Relaxed surfaces of Cu3O (P-31m)

Miller indices refer to the conventional cell with roughly a = 4.7 Å, c = 4.4 Å. A slab's termination, or an adsorbate's site, needn't be the most stable one. Unless it was free, the lattice is the bulk crystal's, which may come from another functional.

A (11-20) slab with H added as an adsorbate (48 Cu, 1 H and 16 O atoms), relaxed in r2SCAN with the first 34 atoms held:
65
Lattice="8.1942 0 0 0 8.8431 0 0 0 23.6019" pbc="T T F"
O 5.336 0.066 6.014
O 2.859 4.488 6.014
Cu 6.307 1.602 6.119
Cu 1.887 6.024 6.119
O 6.807 3.376 6.24
O 1.387 7.798 6.24
Cu 1.55 0.895 6.846
Cu 6.645 5.316 6.846
Cu 4.015 1.04 6.873
Cu 4.179 5.462 6.873
Cu 2.722 3.082 7.289
Cu 5.472 7.504 7.289
Cu 0.027 3.476 7.401
Cu 8.167 7.898 7.401
Cu 5.297 3.29 7.566
Cu 2.897 7.711 7.566
O 1.302 4.404 8.377
O 6.892 8.826 8.377
Cu 2.706 1.263 8.917
Cu 5.397 1.261 8.95
Cu 2.797 5.682 8.95
Cu 5.488 5.684 8.917
Cu 8.176 1.305 8.97
Cu 0.018 5.726 8.97
Cu 4.078 3.177 9.658
Cu 4.116 7.598 9.658
Cu 6.821 3.212 9.765
Cu 1.373 7.634 9.765
Cu 1.162 3.174 9.876
Cu 7.032 7.596 9.876
O 2.703 0.116 10.48
O 5.491 4.537 10.48
O 2.703 4.306 10.622
O 5.491 8.727 10.622
Cu 1.143 1.234 11.218
Cu 6.809 1.23 11.332
Cu 1.343 5.617 11.334
Cu 7.015 5.651 11.253
Cu 4.097 5.675 11.438
Cu 4.04 1.226 11.454
Cu 5.316 3.158 12.049
Cu 8.179 3.168 12.081
Cu 0.003 7.536 12.132
Cu 2.683 3.161 12.181
Cu 2.789 7.577 12.16
Cu 5.459 7.614 12.179
O 1.298 0.001 12.728
O 6.766 4.457 12.887
Cu 5.265 1.213 13.547
Cu 2.851 5.544 13.52
Cu 0.071 0.979 13.722
Cu 8.145 5.407 13.745
Cu 2.716 1.337 13.802
Cu 5.436 5.887 13.79
Cu 6.868 3.011 14.232
Cu 3.987 3.362 14.197
Cu 1.453 3.493 14.223
Cu 6.634 8.064 14.23
Cu 4.173 7.886 14.257
O 6.787 1.202 14.815
O 1.398 5.486 14.873
Cu 1.895 7.258 15.002
O 5.353 4.36 15.124
O 2.825 8.813 15.125
H 5.149 4.546 16.047

A (11-20) slab with H added as an adsorbate (48 Cu, 1 H and 16 O atoms), relaxed in r2SCAN with the first 34 atoms held:
65
Lattice="8.1942 0 0 0 8.8431 0 0 0 23.6019" pbc="T T F"
O 5.336 0.066 6.014
O 2.859 4.488 6.014
Cu 6.307 1.602 6.119
Cu 1.887 6.024 6.119
O 6.807 3.376 6.24
O 1.387 7.798 6.24
Cu 1.55 0.895 6.846
Cu 6.645 5.316 6.846
Cu 4.015 1.04 6.873
Cu 4.179 5.462 6.873
Cu 2.722 3.082 7.289
Cu 5.472 7.504 7.289
Cu 0.027 3.476 7.401
Cu 8.167 7.898 7.401
Cu 5.297 3.29 7.566
Cu 2.897 7.711 7.566
O 1.302 4.404 8.377
O 6.892 8.826 8.377
Cu 2.706 1.263 8.917
Cu 5.397 1.261 8.95
Cu 2.797 5.682 8.95
Cu 5.488 5.684 8.917
Cu 8.176 1.305 8.97
Cu 0.018 5.726 8.97
Cu 4.078 3.177 9.658
Cu 4.116 7.598 9.658
Cu 6.821 3.212 9.765
Cu 1.373 7.634 9.765
Cu 1.162 3.174 9.876
Cu 7.032 7.596 9.876
O 2.703 0.116 10.48
O 5.491 4.537 10.48
O 2.703 4.306 10.622
O 5.491 8.727 10.622
Cu 1.179 1.207 11.245
Cu 6.855 1.178 11.327
Cu 1.378 5.657 11.34
Cu 7.029 5.703 11.254
Cu 4.118 1.268 11.382
Cu 4.135 5.667 11.441
Cu 5.426 3.15 12.145
Cu 8.173 3.09 12.111
Cu 2.728 3.222 12.169
Cu 0.051 7.568 12.175
Cu 2.845 7.557 12.17
Cu 5.441 7.609 12.217
O 6.904 4.435 12.713
O 1.442 8.813 12.87
Cu 5.279 1.105 13.528
Cu 2.761 1.29 13.539
Cu 2.853 5.507 13.512
Cu 0.026 5.276 13.701
Cu 0.124 0.949 13.758
Cu 5.445 5.758 13.806
Cu 4.009 3.286 14.222
Cu 6.628 7.976 14.242
Cu 1.531 3.317 14.265
Cu 4.138 7.803 14.305
O 6.844 1.051 14.841
Cu 6.316 2.818 14.949
O 1.416 5.194 14.906
O 5.302 4.33 15.055
Cu 2.063 6.788 15.448
O 3.058 8.265 15.842
H 2.586 0.263 15.877

A (11-20) slab (48 Cu and 16 O atoms), relaxed in r2SCAN with the first 34 atoms held:
64
Lattice="8.1942 0 0 0 8.8431 0 0 0 23.6019" pbc="T T F"
O 5.336 0.066 6.014
O 2.859 4.488 6.014
Cu 6.307 1.602 6.119
Cu 1.887 6.024 6.119
O 6.807 3.376 6.24
O 1.387 7.798 6.24
Cu 1.55 0.895 6.846
Cu 6.645 5.316 6.846
Cu 4.015 1.04 6.873
Cu 4.179 5.462 6.873
Cu 2.722 3.082 7.289
Cu 5.472 7.504 7.289
Cu 0.027 3.476 7.401
Cu 8.167 7.898 7.401
Cu 5.297 3.29 7.566
Cu 2.897 7.711 7.566
O 1.302 4.404 8.377
O 6.892 8.826 8.377
Cu 2.706 1.263 8.917
Cu 5.397 1.261 8.95
Cu 2.797 5.682 8.95
Cu 5.488 5.684 8.917
Cu 8.176 1.305 8.97
Cu 0.018 5.726 8.97
Cu 4.078 3.177 9.658
Cu 4.116 7.598 9.658
Cu 6.821 3.212 9.765
Cu 1.373 7.634 9.765
Cu 1.162 3.174 9.876
Cu 7.032 7.596 9.876
O 2.703 0.116 10.48
O 5.491 4.537 10.48
O 2.703 4.306 10.622
O 5.491 8.727 10.622
Cu 1.162 1.246 11.225
Cu 7.029 5.67 11.226
Cu 6.822 1.21 11.335
Cu 1.371 5.631 11.335
Cu 4.077 1.244 11.441
Cu 4.116 5.666 11.442
Cu 8.177 3.116 12.134
Cu 0.016 7.537 12.133
Cu 2.705 3.158 12.184
Cu 5.397 3.16 12.15
Cu 2.796 7.581 12.15
Cu 5.485 7.582 12.184
O 1.301 0.016 12.725
O 6.892 4.435 12.724
Cu 5.292 1.13 13.534
Cu 2.897 5.552 13.534
Cu 0.026 0.942 13.7
Cu 8.167 5.364 13.698
Cu 2.719 1.338 13.809
Cu 5.472 5.761 13.808
Cu 4.014 3.38 14.226
Cu 4.176 7.801 14.228
Cu 1.55 3.525 14.255
Cu 6.642 7.947 14.254
O 6.804 1.044 14.858
O 1.386 5.463 14.861
Cu 6.306 2.819 14.976
Cu 1.885 7.237 14.981
O 5.334 4.355 15.083
O 2.854 8.775 15.085

A (11-20) slab with O added as an adsorbate (48 Cu and 17 O atoms), relaxed in r2SCAN with the first 34 atoms held:
65
Lattice="8.1942 0 0 0 8.8431 0 0 0 23.6019" pbc="T T F"
O 5.336 0.066 6.014
O 2.859 4.488 6.014
Cu 6.307 1.602 6.119
Cu 1.887 6.024 6.119
O 6.807 3.376 6.24
O 1.387 7.798 6.24
Cu 1.55 0.895 6.846
Cu 6.645 5.316 6.846
Cu 4.015 1.04 6.873
Cu 4.179 5.462 6.873
Cu 2.722 3.082 7.289
Cu 5.472 7.504 7.289
Cu 0.027 3.476 7.401
Cu 8.167 7.898 7.401
Cu 5.297 3.29 7.566
Cu 2.897 7.711 7.566
O 1.302 4.404 8.377
O 6.892 8.826 8.377
Cu 2.706 1.263 8.917
Cu 5.397 1.261 8.95
Cu 2.797 5.682 8.95
Cu 5.488 5.684 8.917
Cu 8.176 1.305 8.97
Cu 0.018 5.726 8.97
Cu 4.078 3.177 9.658
Cu 4.116 7.598 9.658
Cu 6.821 3.212 9.765
Cu 1.373 7.634 9.765
Cu 1.162 3.174 9.876
Cu 7.032 7.596 9.876
O 2.703 0.116 10.48
O 5.491 4.537 10.48
O 2.703 4.306 10.622
O 5.491 8.727 10.622
Cu 1.186 1.219 11.219
Cu 7.038 5.651 11.221
Cu 6.863 1.137 11.326
Cu 1.38 5.66 11.284
Cu 4.153 1.241 11.418
Cu 4.096 5.686 11.435
Cu 8.165 3.063 12.026
Cu 0.026 7.544 12.062
Cu 2.813 7.629 12.109
Cu 2.77 3.049 12.184
Cu 5.478 3.118 12.187
Cu 5.471 7.611 12.213
O 7.012 4.388 12.715
O 1.276 8.838 12.764
Cu 8.051 0.931 13.635
Cu 5.493 1.038 13.578
Cu 2.92 1.086 13.619
Cu 2.72 5.832 13.617
Cu 5.304 5.703 13.728
Cu 7.949 5.54 13.832
O 2.372 4.015 13.946
Cu 4.085 3.086 14.245
Cu 6.759 7.715 14.27
Cu 4.237 7.779 14.27
Cu 0.961 3.044 14.493
Cu 6.436 3.179 15.006
O 0.069 6.845 15.045
Cu 1.656 7.69 14.99
O 7.793 2.01 15.111
O 5.126 4.4 15.059
O 3.042 8.828 15.175

A (11-20) slab with O added as an adsorbate (48 Cu and 17 O atoms), relaxed in r2SCAN with the first 34 atoms held:
65
Lattice="8.1942 0 0 0 8.8431 0 0 0 23.6019" pbc="T T F"
O 5.336 0.066 6.014
O 2.859 4.488 6.014
Cu 6.307 1.602 6.119
Cu 1.887 6.024 6.119
O 6.807 3.376 6.24
O 1.387 7.798 6.24
Cu 1.55 0.895 6.846
Cu 6.645 5.316 6.846
Cu 4.015 1.04 6.873
Cu 4.179 5.462 6.873
Cu 2.722 3.082 7.289
Cu 5.472 7.504 7.289
Cu 0.027 3.476 7.401
Cu 8.167 7.898 7.401
Cu 5.297 3.29 7.566
Cu 2.897 7.711 7.566
O 1.302 4.404 8.377
O 6.892 8.826 8.377
Cu 2.706 1.263 8.917
Cu 5.397 1.261 8.95
Cu 2.797 5.682 8.95
Cu 5.488 5.684 8.917
Cu 8.176 1.305 8.97
Cu 0.018 5.726 8.97
Cu 4.078 3.177 9.658
Cu 4.116 7.598 9.658
Cu 6.821 3.212 9.765
Cu 1.373 7.634 9.765
Cu 1.162 3.174 9.876
Cu 7.032 7.596 9.876
O 2.703 0.116 10.48
O 5.491 4.537 10.48
O 2.703 4.306 10.622
O 5.491 8.727 10.622
Cu 1.156 1.236 11.215
Cu 6.83 1.192 11.323
Cu 1.37 5.651 11.272
Cu 7.041 5.652 11.252
Cu 4.152 1.226 11.434
Cu 4.107 5.64 11.497
Cu 8.131 3.12 12.044
Cu 2.761 3.074 12.101
Cu 0.015 7.562 12.059
Cu 2.807 7.585 12.11
Cu 5.441 3.194 12.229
Cu 5.472 7.6 12.231
O 1.294 8.835 12.723
O 7.007 4.463 12.801
Cu 5.364 1.076 13.54
Cu 2.712 5.655 13.601
Cu 0.009 0.954 13.66
Cu 2.869 1.192 13.686
Cu 5.257 5.721 13.771
Cu 1.398 3.051 14.085
Cu 7.747 5.695 14.051
Cu 3.905 3.348 14.191
Cu 4.084 7.756 14.228
O 1.213 4.831 14.305
Cu 6.621 7.92 14.419
O 6.815 1.158 14.836
Cu 6.181 2.874 14.997
O 5.163 4.374 15.088
Cu 1.529 7.808 15.131
O 2.987 0.018 15.182
O 8.089 7.053 15.197

A (11-20) slab with H added as an adsorbate (48 Cu, 1 H and 16 O atoms), relaxed in r2SCAN with the first 34 atoms held:
65
Lattice="8.1942 0 0 0 8.8431 0 0 0 23.6019" pbc="T T F"
O 5.336 0.066 6.014
O 2.859 4.488 6.014
Cu 6.307 1.602 6.119
Cu 1.887 6.024 6.119
O 6.807 3.376 6.24
O 1.387 7.798 6.24
Cu 1.55 0.895 6.846
Cu 6.645 5.316 6.846
Cu 4.015 1.04 6.873
Cu 4.179 5.462 6.873
Cu 2.722 3.082 7.289
Cu 5.472 7.504 7.289
Cu 0.027 3.476 7.401
Cu 8.167 7.898 7.401
Cu 5.297 3.29 7.566
Cu 2.897 7.711 7.566
O 1.302 4.404 8.377
O 6.892 8.826 8.377
Cu 2.706 1.263 8.917
Cu 5.397 1.261 8.95
Cu 2.797 5.682 8.95
Cu 5.488 5.684 8.917
Cu 8.176 1.305 8.97
Cu 0.018 5.726 8.97
Cu 4.078 3.177 9.658
Cu 4.116 7.598 9.658
Cu 6.821 3.212 9.765
Cu 1.373 7.634 9.765
Cu 1.162 3.174 9.876
Cu 7.032 7.596 9.876
O 2.703 0.116 10.48
O 5.491 4.537 10.48
O 2.703 4.306 10.622
O 5.491 8.727 10.622
Cu 1.197 1.233 11.261
Cu 6.844 1.183 11.302
Cu 7.035 5.668 11.253
Cu 4.116 1.265 11.412
Cu 1.357 5.637 11.354
Cu 4.088 5.676 11.446
Cu 0.001 3.137 12.006
Cu 0.035 7.629 12.049
Cu 5.475 3.122 12.198
Cu 2.761 3.176 12.175
Cu 2.764 7.563 12.22
Cu 5.462 7.598 12.201
O 1.308 0.048 12.838
O 7.015 4.394 12.778
Cu 7.87 0.975 13.511
Cu 5.436 1.051 13.557
Cu 2.674 5.484 13.561
Cu 2.87 1.261 13.69
Cu 5.275 5.65 13.719
Cu 8.17 5.525 13.751
Cu 3.966 3.33 14.222
Cu 1.459 3.376 14.17
Cu 6.775 7.669 14.233
Cu 4.267 7.77 14.255
Cu 6.538 3.096 14.879
Cu 1.684 7.682 14.892
O 0.093 6.845 15.005
O 0.046 2.281 15.054
O 5.223 4.331 15.084
O 3.063 8.837 15.112
H 0.247 1.851 15.893

A (11-20) slab (48 Cu and 16 O atoms), relaxed in r2SCAN with the first 34 atoms held:
64
Lattice="8.1942 0 0 0 8.8431 0 0 0 23.6019" pbc="T T F"
O 5.336 0.066 6.014
O 2.859 4.488 6.014
Cu 6.307 1.602 6.119
Cu 1.887 6.024 6.119
O 6.807 3.376 6.24
O 1.387 7.798 6.24
Cu 1.55 0.895 6.846
Cu 6.645 5.316 6.846
Cu 4.015 1.04 6.873
Cu 4.179 5.462 6.873
Cu 2.722 3.082 7.289
Cu 5.472 7.504 7.289
Cu 0.027 3.476 7.401
Cu 8.167 7.898 7.401
Cu 5.297 3.29 7.566
Cu 2.897 7.711 7.566
O 1.302 4.404 8.377
O 6.892 8.826 8.377
Cu 2.706 1.263 8.917
Cu 5.397 1.261 8.95
Cu 2.797 5.682 8.95
Cu 5.488 5.684 8.917
Cu 8.176 1.305 8.97
Cu 0.018 5.726 8.97
Cu 4.078 3.177 9.658
Cu 4.116 7.598 9.658
Cu 6.821 3.212 9.765
Cu 1.373 7.634 9.765
Cu 1.162 3.174 9.876
Cu 7.032 7.596 9.876
O 2.703 0.116 10.48
O 5.491 4.537 10.48
O 2.703 4.306 10.622
O 5.491 8.727 10.622
Cu 1.192 1.221 11.218
Cu 7.003 5.648 11.221
Cu 6.847 1.192 11.328
Cu 1.345 5.617 11.321
Cu 4.115 1.247 11.474
Cu 4.077 5.665 11.477
Cu 0.006 3.109 12.017
Cu -0.001 7.536 12.023
Cu 5.428 3.146 12.249
Cu 2.731 3.193 12.201
Cu 5.456 7.618 12.203
Cu 2.765 7.561 12.251
O 6.985 4.38 12.724
O 1.222 8.804 12.734
Cu 5.631 1.072 13.556
Cu 2.546 5.485 13.554
Cu 0.105 1.094 13.729
Cu 8.067 5.515 13.746
Cu 2.974 1.35 13.765
Cu 5.203 5.779 13.77
Cu 1.357 3.304 14.226
Cu 6.825 7.728 14.225
Cu 3.862 3.504 14.266
Cu 4.324 7.935 14.27
Cu 6.482 3.299 14.9
Cu 1.709 7.71 14.9
O 8.043 2.409 14.954
O 0.138 6.836 14.958
O 3.053 0.052 15.131
O 5.129 4.475 15.125

A (10-11) slab with O added as an adsorbate (36 Cu and 13 O atoms), relaxed in r2SCAN with the first 24 atoms held:
49
Lattice="2.3655 6.028 0 -7.0964 6.028 0 0 0 22.9879" pbc="T T F"
O -1.844 2.827 6.199
O -6.631 6.189 6.187
O -1.9 6.189 6.187
O -4.209 8.855 6.199
Cu -5.451 7.546 6.306
Cu -0.72 7.546 6.306
Cu -3.134 4.005 6.857
Cu -5.499 10.033 6.857
Cu -5.384 5.101 7.008
Cu -0.653 5.101 7.008
Cu -3.416 6.451 7.242
Cu 1.314 6.451 7.242
Cu -0.509 2.805 7.589
Cu -2.874 8.833 7.589
Cu -5.427 8.167 8.693
Cu -0.696 8.167 8.693
Cu -4.026 4.595 8.939
Cu 0.705 4.595 8.939
Cu -0.817 1.325 9.582
Cu -3.183 7.353 9.582
O -2.364 5.573 9.684
O -4.73 11.601 9.684
Cu -1.567 3.673 9.886
Cu -3.932 9.701 9.886
Cu -5.509 6.543 10.52
Cu -0.734 6.49 10.485
Cu 0.854 2.755 10.841
O -4.757 4.737 10.834
Cu -1.475 8.82 10.838
O 0.043 4.569 11.001
Cu 1.602 5.72 11.572
Cu -2.855 5.561 11.678
Cu -1.656 2.021 11.796
Cu -4.097 8.004 11.812
Cu -3.39 10.759 12.469
O -2.45 8.701 12.566
Cu -0.253 3.856 12.73
Cu -6.521 7.295 12.845
Cu -1.398 7.288 13.128
Cu -3.438 3.798 13.273
Cu -3.905 6.2 13.732
Cu 1.335 5.613 14.002
Cu -1.783 5.133 14.117
Cu -4.897 8.92 14.07
O -4.3 10.612 14.058
Cu -1.636 2.124 14.311
O -5.321 7.213 14.319
O -0.197 6.541 14.366
O -0.668 3.624 14.518
